Relaxed surfaces of BiPd3 (Pmma)

Miller indices refer to the conventional cell with roughly a = 9.4 Å, b = 5.8 Å, c = 5.0 Å. A slab's termination, or an adsorbate's site, needn't be the most stable one. Unless it was free, the lattice is the bulk crystal's, which may come from another functional.

A (100) slab (4 Bi and 12 Pd atoms), relaxed in RPBE with the first 8 atoms held:
16
Lattice="5.1184 0 0 0 5.9248 0 0 0 21.7114" pbc="T T F"
Pd 3.306 0 6.04
Bi 3.327 2.962 5.987
Pd 0.785 1.466 6.062
Pd 0.785 4.458 6.062
Bi 0 0 8.397
Pd 2.559 1.484 8.397
Pd 0 2.962 8.397
Pd 2.559 4.441 8.397
Pd 1.824 0 10.828
Pd 4.338 1.457 10.82
Bi 1.817 2.962 10.822
Pd 4.338 4.468 10.82
Pd 5.103 2.962 13.15
Bi 0.004 0 13.247
Pd 2.577 1.505 13.164
Pd 2.577 4.42 13.164

A (100) slab (4 Bi and 12 Pd atoms), relaxed in RPBE with the first 8 atoms held:
16
Lattice="5.1184 0 0 0 5.9248 0 0 0 21.7114" pbc="T T F"
Bi 5.11 0 5.985
Pd 2.563 1.504 6.051
Pd 5.092 2.962 6.06
Pd 2.563 4.421 6.051
Pd 1.828 0 8.397
Pd 4.314 1.486 8.397
Bi 1.807 2.962 8.397
Pd 4.314 4.439 8.397
Bi 5.099 0 10.775
Pd 2.565 1.509 10.845
Pd 5.096 2.962 10.832
Pd 2.565 4.415 10.845
Pd 0.775 1.46 13.142
Pd 0.775 4.465 13.142
Pd 3.302 0 13.178
Bi 3.321 2.962 13.259

A (100) slab with O added as an adsorbate (4 Bi, 1 O and 12 Pd atoms), relaxed in RPBE with the first 8 atoms held:
17
Lattice="5.1184 0 0 0 5.9248 0 0 0 21.7114" pbc="T T F"
Bi 5.11 0 5.985
Pd 2.563 1.504 6.051
Pd 5.092 2.962 6.06
Pd 2.563 4.421 6.051
Pd 1.828 0 8.397
Pd 4.314 1.486 8.397
Bi 1.807 2.962 8.397
Pd 4.314 4.439 8.397
Bi 0.006 0 10.737
Pd 2.591 1.515 10.839
Pd 2.591 4.41 10.839
Pd 0.021 2.962 10.912
Pd 3.518 0 13.201
Pd 0.939 1.496 13.181
Pd 0.939 4.428 13.181
Bi 3.548 2.962 13.287
O 1.755 0 14.341

A (100) slab with O added as an adsorbate (4 Bi, 1 O and 12 Pd atoms), relaxed in RPBE with the first 8 atoms held:
17
Lattice="5.1184 0 0 0 5.9248 0 0 0 21.7114" pbc="T T F"
Bi 5.11 0 5.985
Pd 2.563 1.504 6.051
Pd 5.092 2.962 6.06
Pd 2.563 4.421 6.051
Pd 1.828 0 8.397
Pd 4.314 1.486 8.397
Bi 1.807 2.962 8.397
Pd 4.314 4.439 8.397
Bi 0.009 0 10.73
Pd 2.586 1.509 10.873
Pd 0.006 2.962 10.908
Pd 2.586 4.416 10.873
Pd 0.871 1.477 13.208
Pd 0.871 4.448 13.208
Pd 3.42 0 13.297
Bi 3.305 2.962 13.313
O 0.066 0 14.413

A (100) slab with O added as an adsorbate (4 Bi, 1 O and 12 Pd atoms), relaxed in RPBE with the first 8 atoms held:
17
Lattice="5.1184 0 0 0 5.9248 0 0 0 21.7114" pbc="T T F"
Pd 3.306 0 6.04
Bi 3.327 2.962 5.987
Pd 0.785 1.466 6.062
Pd 0.785 4.458 6.062
Bi 0 0 8.397
Pd 2.559 1.484 8.397
Pd 0 2.962 8.397
Pd 2.559 4.441 8.397
Pd 4.337 1.454 10.789
Bi 1.817 2.962 10.778
Pd 4.337 4.47 10.789
Pd 1.845 0 10.911
Pd 0.123 2.962 13.147
Bi 0.141 0 13.238
Pd 2.667 1.469 13.201
Pd 2.667 4.455 13.201
O 3.5 2.962 14.336

A (100) slab with OH added as an adsorbate (4 Bi, 1 H, 1 O and 12 Pd atoms), relaxed in RPBE with the first 8 atoms held:
18
Lattice="5.1184 0 0 0 5.9248 0 0 0 21.7114" pbc="T T F"
Pd 3.306 0 6.04
Bi 3.327 2.962 5.987
Pd 0.785 1.466 6.062
Pd 0.785 4.458 6.062
Bi 0 0 8.397
Pd 2.559 1.484 8.397
Pd 0 2.962 8.397
Pd 2.559 4.441 8.397
Pd 4.367 1.44 10.776
Bi 1.896 2.962 10.823
Pd 4.367 4.484 10.776
Pd 1.902 0 10.989
Pd 0.053 2.962 12.995
Bi 0.02 0 13.225
Pd 2.627 1.509 13.283
Pd 2.627 4.416 13.283
O 2.537 2.962 14.933
H 3.417 2.962 15.348

A (100) slab with OH added as an adsorbate (4 Bi, 1 H, 1 O and 12 Pd atoms), relaxed in RPBE with the first 8 atoms held:
18
Lattice="5.1184 0 0 0 5.9248 0 0 0 21.7114" pbc="T T F"
Bi 5.11 0 5.985
Pd 2.563 1.504 6.051
Pd 5.092 2.962 6.06
Pd 2.563 4.421 6.051
Pd 1.828 0 8.397
Pd 4.314 1.486 8.397
Bi 1.807 2.962 8.397
Pd 4.314 4.439 8.397
Bi 5.116 0 10.758
Pd 2.53 1.527 10.819
Pd 2.53 4.398 10.819
Pd 5.101 2.962 10.978
Pd 3.349 0 13.031
Pd 0.788 1.457 13.252
Bi 3.298 2.962 13.255
Pd 0.788 4.468 13.252
O 0.689 0 14.904
H 1.558 0 15.342

A (100) slab with OH added as an adsorbate (4 Bi, 1 H, 1 O and 12 Pd atoms), relaxed in RPBE with the first 8 atoms held:
18
Lattice="5.1184 0 0 0 5.9248 0 0 0 21.7114" pbc="T T F"
Bi 5.11 0 5.985
Pd 2.563 1.504 6.051
Pd 5.092 2.962 6.06
Pd 2.563 4.421 6.051
Pd 1.828 0 8.397
Pd 4.314 1.486 8.397
Bi 1.807 2.962 8.397
Pd 4.314 4.439 8.397
Pd 5.099 2.994 10.828
Bi 5.102 5.91 10.773
Pd 2.593 1.468 10.858
Pd 2.547 4.433 10.896
Pd 0.825 1.498 13.086
Bi 3.292 2.947 13.214
Pd 0.883 4.516 13.22
Pd 3.412 0.094 13.303
O 4.686 5.114 14.895
H 0.01 5.821 15.396
